Relaxed structures: Ta2Nb5

In Ta2Nb5, every Nb atom was replaced by Ti, Hf or W. Each began in the structure of Ta2Nb5, and the atoms and the lattice relaxed within its symmetry.

Ta2Nb5 (C2/m), relaxed in PBEsol (VASP):
{"group": "C2/m", "cell": {"a": 9.794, "b": 4.634, "c": 5.432, "beta": 95.78}, "sites": [["Nb", "2a", 0, 0, 0], ["Nb", "4i", 0.1404, 0, 0.5739], ["Nb", "4i", 0.2179, 0.5, 0.8513], ["Ta", "4i", 0.0716, 0.5, 0.2815]]}

Ta2Nb5 (C2/m), relaxed in mBEEF (VASP):
{"group": "C2/m", "cell": {"a": 9.787, "b": 4.622, "c": 5.433, "beta": 96.0}, "sites": [["Nb", "2a", 0, 0, 0], ["Nb", "4i", 0.1406, 0, 0.5731], ["Nb", "4i", 0.2173, 0.5, 0.8518], ["Ta", "4i", 0.0714, 0.5, 0.2821]]}

Ta2Ti5 (C2/m), unstable to distortion according to a learned potential, relaxed in PBEsol (VASP):
{"group": "C2/m", "cell": {"a": 9.636, "b": 4.558, "c": 5.354, "beta": 94.73}, "sites": [["Ta", "4i", 0.0718, 0.5, 0.2912], ["Ti", "2a", 0, 0, 0], ["Ti", "4i", 0.1429, 0, 0.5721], ["Ti", "4i", 0.2116, 0.5, 0.8576]]}

Ta2Ti5 (C2/m), unstable to distortion according to a learned potential, relaxed in mBEEF (VASP):
{"group": "C2/m", "cell": {"a": 9.666, "b": 4.606, "c": 5.386, "beta": 96.16}, "sites": [["Ta", "4i", 0.0664, 0.5, 0.3045], ["Ti", "2a", 0, 0, 0], ["Ti", "4i", 0.1467, 0, 0.5764], ["Ti", "4i", 0.2012, 0.5, 0.8791]]}

Ta2Hf5 (C2/m), unstable to distortion according to a learned potential, relaxed in PBEsol (VASP):
{"group": "C2/m", "cell": {"a": 10.358, "b": 4.869, "c": 5.679, "beta": 96.93}, "sites": [["Hf", "2a", 0, 0, 0], ["Hf", "4i", 0.1482, 0, 0.5618], ["Hf", "4i", 0.1929, 0.5, 0.8857], ["Ta", "4i", 0.0636, 0.5, 0.3137]]}

Ta2Hf5 (C2/m), unstable to distortion according to a learned potential, relaxed in mBEEF (VASP):
{"group": "C2/m", "cell": {"a": 10.337, "b": 4.848, "c": 5.664, "beta": 97.47}, "sites": [["Hf", "2a", 0, 0, 0], ["Hf", "4i", 0.1488, 0, 0.5613], ["Hf", "4i", 0.1909, 0.5, 0.8886], ["Ta", "4i", 0.063, 0.5, 0.3159]]}

Ta2W5 (C2/m), relaxed in PBEsol (VASP):
{"group": "C2/m", "cell": {"a": 9.554, "b": 4.505, "c": 5.286, "beta": 95.87}, "sites": [["Ta", "4i", 0.0719, 0.5, 0.2821], ["W", "2a", 0, 0, 0], ["W", "4i", 0.1417, 0, 0.5744], ["W", "4i", 0.2164, 0.5, 0.8532]]}

Ta2W5 (C2/m), relaxed in mBEEF (VASP):
{"group": "C2/m", "cell": {"a": 9.489, "b": 4.475, "c": 5.253, "beta": 95.88}, "sites": [["Ta", "4i", 0.0719, 0.5, 0.2822], ["W", "2a", 0, 0, 0], ["W", "4i", 0.1418, 0, 0.5744], ["W", "4i", 0.2162, 0.5, 0.8533]]}

Ta2Hf5 (C2/m), held on the lattice of Ta2Nb5, relaxed in r2SCAN (VASP):
{"group": "C2/m", "cell": {"a": 9.887, "b": 4.678, "c": 5.479, "beta": 95.72}, "sites": [["Hf", "2a", 0, 0, 0], ["Hf", "4i", 0.1471, 0, 0.5619], ["Hf", "4i", 0.1978, 0.5, 0.8812], ["Ta", "4i", 0.0652, 0.5, 0.3083]]}

Ta2Hf5 (C2/m), held on the lattice of Ta2Nb5, relaxed in PBEsol (VASP):
{"group": "C2/m", "cell": {"a": 9.796, "b": 4.634, "c": 5.431, "beta": 95.76}, "sites": [["Hf", "2a", 0, 0, 0], ["Hf", "4i", 0.1468, 0, 0.5638], ["Hf", "4i", 0.2, 0.5, 0.8755], ["Ta", "4i", 0.0679, 0.5, 0.3063]]}

Ta2Hf5 (C2/m), held on the lattice of Ta2Nb5, relaxed in mBEEF (VASP):
{"group": "C2/m", "cell": {"a": 9.785, "b": 4.623, "c": 5.433, "beta": 95.98}, "sites": [["Hf", "2a", 0, 0, 0], ["Hf", "4i", 0.147, 0, 0.5641], ["Hf", "4i", 0.1981, 0.5, 0.8785], ["Ta", "4i", 0.0674, 0.5, 0.3093]]}
